Relaxed structures from a DFT study of the gas-phase insertion SiH2I2 + SiH2 → SiH2ISiH2I

They can include metastable forms and fragments. Learned potentials proposed many of the starting structures.

A free molecule (4 H, 2 I and 2 Si atoms, singlet), relaxed in ωB97X-D3(BJ):
8
pbc="F F F"
I 0.716 0.323 2.865
Si -0.251 0.881 0.707
H -1.714 1.043 0.869
H 0.352 2.147 0.23
Si 0.251 -0.88 -0.707
H 1.714 -1.044 -0.87
H -0.353 -2.146 -0.229
I -0.715 -0.324 -2.865

The reactants' complex (4 H, 2 I and 2 Si atoms, singlet), relaxed in ωB97X-D3(BJ):
8
pbc="F F F"
I -1.735 0.212 1.998
Si -0.536 0.091 -0.114
H -1.335 -0.808 -0.97
H 1.083 0.614 0.755
I -0.718 2.289 -1.136
Si 1.727 -0.645 0.134
H 1.039 -0.302 -1.204
H 0.475 -1.451 0.537
